Relaxed structures: P21/m Bi2In4S9(101) on Fd-3m Si(111)

1 cell of Bi2In4S9(101) on 6 of Si(111), with [010] along [10-1]; the film is strained by −2.0% and −2.1% in the plane and +2.5% along its normal. The learned potential PET-MAD placed the film on the substrate, for up to three pairs of terminations. DFT then relaxed up to 6 Å on each side of the interface, with the rest of the substrate held and the rest of the film rigid, and the same atoms of each slab alone.

The interface (12 Bi, 6 H, 24 In, 54 S and 96 Si atoms), relaxed in r2SCAN+rVV10:
192
Lattice="3.8403 0 0 0 19.9548 0 0 0 67.2" pbc="T T F"
H 0.012 0.006 6.994
H 1.932 3.332 6.994
H 0.012 6.657 6.994
H 1.932 9.983 6.994
H 0.012 13.309 6.994
H 1.932 16.635 6.994
Si 0.009 0.004 8.488
Si 1.929 3.33 8.488
Si 0.009 6.655 8.488
Si 1.929 9.981 8.488
Si 0.009 13.307 8.488
Si 1.929 16.633 8.488
Si 1.928 1.111 9.244
Si 0.008 4.437 9.244
Si 1.928 7.763 9.244
Si 0.008 11.088 9.244
Si 1.928 14.414 9.244
Si 0.008 17.74 9.244
Si 1.929 1.112 11.593
Si 0.009 4.438 11.593
Si 1.929 7.764 11.593
Si 0.009 11.09 11.593
Si 1.929 14.415 11.593
Si 0.009 17.741 11.593
Si 0.01 2.22 12.372
Si 1.93 5.546 12.372
Si 0.01 8.872 12.372
Si 1.93 12.198 12.372
Si 0.01 15.523 12.372
Si 1.93 18.849 12.372
Si 0 2.217 14.719
Si 1.92 5.543 14.719
Si 0 8.869 14.719
Si 1.92 12.195 14.719
Si 0 15.52 14.719
Si 1.92 18.846 14.719
Si 0 0 15.503
Si 1.92 3.326 15.503
Si 0 6.652 15.503
Si 1.92 9.977 15.503
Si 0 13.303 15.503
Si 1.92 16.629 15.503
Si 0 0 17.855
Si 1.92 3.326 17.855
Si 0 6.652 17.855
Si 1.92 9.977 17.855
Si 0 13.303 17.855
Si 1.92 16.629 17.855
Si 1.92 1.109 18.639
Si 0 4.434 18.639
Si 1.92 7.76 18.639
Si 0 11.086 18.639
Si 1.92 14.412 18.639
Si 0 17.738 18.639
Si 1.92 1.109 20.99
Si 0 4.434 20.99
Si 1.92 7.76 20.99
Si 0 11.086 20.99
Si 1.92 14.412 20.99
Si 0 17.738 20.99
Si 0 2.217 21.774
Si 1.92 5.543 21.774
Si 0 8.869 21.774
Si 1.92 12.195 21.774
Si 0 15.52 21.774
Si 1.92 18.846 21.774
Si 0 2.217 24.126
Si 1.92 5.543 24.126
Si 0 8.869 24.126
Si 1.92 12.195 24.126
Si 0 15.52 24.126
Si 1.92 18.846 24.126
Si 0 0 24.91
Si 1.92 3.326 24.91
Si 0 6.652 24.91
Si 1.92 9.977 24.91
Si 0 13.303 24.91
Si 1.92 16.629 24.91
Si 1.916 9.935 27.217
Si 1.918 3.325 27.284
Si 3.836 6.602 27.253
Si 3.837 13.367 27.251
Si 1.918 16.655 27.296
Si 3.838 19.939 27.31
Si 3.835 11.11 27.816
Si 1.916 7.718 28.023
Si 1.918 1.105 28.099
Si 3.838 4.404 28.113
Si 1.917 14.452 28.093
Si 3.838 17.734 28.157
Si 3.834 11.124 30.102
Si 1.92 7.515 30.37
Si 1.916 1.117 30.496
Si 3.838 4.592 30.467
Si 1.916 14.447 30.465
Si 3.836 17.702 30.576
Si 0 8.875 30.847
Si 1.913 12.179 30.902
Si 3.836 2.33 31.14
Si 1.916 18.849 31.341
Si 3.836 15.462 31.389
Si 1.918 5.489 31.558
Bi 1.947 9.921 32.639
S 3.834 2.415 33.417
S 3.834 15.252 33.544
S 1.916 18.703 33.6
S 3.829 11.704 34.001
In 1.913 1.073 34.348
S 1.919 8.173 34.562
Bi 1.922 13.268 35.195
In 3.833 17.208 35.428
S 1.91 5.089 35.673
In 3.84 9.477 35.661
In 3.83 3.636 36.466
S 1.913 16 36.588
S 1.911 1.772 36.71
S 1.917 10.859 36.726
S 3.833 7.811 37.579
S 3.833 13.431 37.587
S 3.83 18.783 37.674
In 1.911 6.12 38.05
S 3.83 4.517 38.819
In 1.917 11.975 38.927
In 1.909 19.896 38.889
Bi 3.833 15.475 39.169
In 3.832 8.559 39.975
S 3.831 1.225 40.299
S 3.836 10.958 40.287
S 1.913 14.117 40.451
S 1.911 7.144 40.554
S 1.911 18.235 40.96
Bi 1.908 3.415 41.265
Bi 3.831 19.471 42.332
S 3.827 4.654 42.639
S 3.832 15.741 43.048
S 3.834 8.772 43.145
S 1.908 1.707 43.297
S 1.911 11.934 43.309
In 1.912 14.33 43.634
Bi 1.913 7.416 44.429
In 3.827 2.99 44.703
In 3.83 10.912 44.666
S 1.914 18.381 44.773
In 3.832 16.784 45.541
S 1.908 4.268 45.71
S 1.91 9.479 46.001
S 1.909 15.087 46.101
S 3.832 1.204 46.575
S 3.835 6.806 46.665
S 3.829 12.014 46.95
In 1.911 19.459 47.121
S 3.83 17.863 47.888
In 1.917 5.367 47.996
In 1.909 13.288 47.958
Bi 3.833 8.867 48.238
In 3.832 1.951 49.044
S 3.836 4.35 49.356
S 3.831 14.572 49.368
S 1.913 7.509 49.52
S 1.911 0.536 49.623
S 1.911 11.627 50.029
Bi 1.908 16.762 50.334
Bi 3.831 12.863 51.401
S 3.827 18 51.708
S 3.832 9.133 52.117
S 3.834 2.164 52.214
S 1.911 5.326 52.378
S 1.908 15.054 52.366
In 1.912 7.722 52.703
Bi 1.913 0.808 53.498
In 3.83 4.303 53.735
S 1.914 11.774 53.842
In 3.827 16.337 53.772
In 3.833 10.247 54.602
S 1.908 17.609 54.811
S 1.911 2.884 55.051
S 1.912 8.497 55.131
S 3.831 14.45 55.531
S 3.833 0.176 55.715
S 3.837 5.386 56.073
In 1.911 12.723 56.316
In 1.918 6.777 56.934
S 3.83 11.176 56.964
In 1.911 18.74 57.106
Bi 3.831 2.216 57.277
In 3.831 15.331 57.868
S 3.829 17.702 58.434
S 0.004 7.87 58.496
S 1.91 0.943 58.615
S 1.911 14.024 58.67
S 1.925 4.703 59.205
Bi 0.004 6.078 60.24

The strained slab of P21/m Bi2In4S9(101) alone (12 Bi, 24 In and 54 S atoms), relaxed in r2SCAN+rVV10:
90
Lattice="3.8403 0 0 0 19.9548 0 0 0 40.96" pbc="T T F"
Bi 1.916 10.152 6.561
S 3.835 11.566 7.543
S 3.825 2.242 8.126
S 3.826 15.336 8.172
S 1.916 8.39 8.323
S 1.905 18.529 8.361
In 1.905 0.943 8.943
Bi 1.906 14.07 9.524
In 3.825 17.491 9.689
S 1.906 5.1 9.84
In 3.833 9.468 9.893
In 3.826 3.547 10.495
S 1.912 10.877 10.713
S 1.906 16.099 11.077
S 1.905 1.813 11.277
S 3.827 7.764 11.687
S 3.829 13.377 11.76
S 3.825 18.624 11.978
In 1.906 6.013 12.213
S 3.825 4.495 12.967
In 1.904 19.874 13.037
In 1.912 11.952 13.075
Bi 3.828 15.452 13.317
In 3.827 8.537 14.123
S 3.826 1.203 14.447
S 3.831 10.936 14.435
S 1.908 14.094 14.598
S 1.906 7.122 14.702
S 1.906 18.212 15.108
Bi 1.903 3.393 15.413
Bi 3.826 19.449 16.48
S 3.822 4.631 16.787
S 3.827 15.719 17.196
S 3.829 8.75 17.292
S 1.903 1.685 17.445
S 1.906 11.912 17.457
In 1.907 14.307 17.782
Bi 1.908 7.394 18.577
In 3.825 10.889 18.814
In 3.823 2.968 18.851
S 1.909 18.359 18.921
In 3.827 16.761 19.688
S 1.903 4.246 19.858
S 1.905 9.457 20.149
S 1.904 15.065 20.248
S 3.827 1.182 20.722
S 3.83 6.784 20.812
S 3.824 11.992 21.098
In 1.906 19.437 21.269
S 3.825 17.841 22.035
In 1.912 5.344 22.144
In 1.904 13.266 22.106
Bi 3.828 8.844 22.386
In 3.827 1.929 23.192
S 3.831 4.328 23.504
S 3.826 14.55 23.516
S 1.908 7.486 23.668
S 1.906 0.514 23.771
S 1.906 11.604 24.177
Bi 1.903 16.74 24.482
Bi 3.826 12.841 25.549
S 3.822 17.978 25.855
S 3.827 9.111 26.265
S 3.829 2.142 26.361
S 1.906 5.304 26.526
S 1.903 15.032 26.514
In 1.907 7.699 26.851
Bi 1.908 0.786 27.646
In 3.825 4.281 27.883
In 3.823 16.314 27.92
S 1.909 11.751 27.989
In 3.828 10.225 28.75
S 1.903 17.587 28.959
S 1.906 2.862 29.199
S 1.907 8.475 29.279
S 3.826 14.428 29.679
S 3.828 0.153 29.863
S 3.832 5.364 30.221
In 1.906 12.7 30.464
In 1.913 6.755 31.081
S 3.825 11.154 31.112
In 1.906 18.718 31.253
Bi 3.826 2.193 31.425
In 3.826 15.309 32.016
S 3.839 7.847 32.644
S 3.824 17.68 32.582
S 1.905 0.921 32.763
S 1.906 14.002 32.818
S 1.92 4.681 33.352
Bi 3.839 6.056 34.387
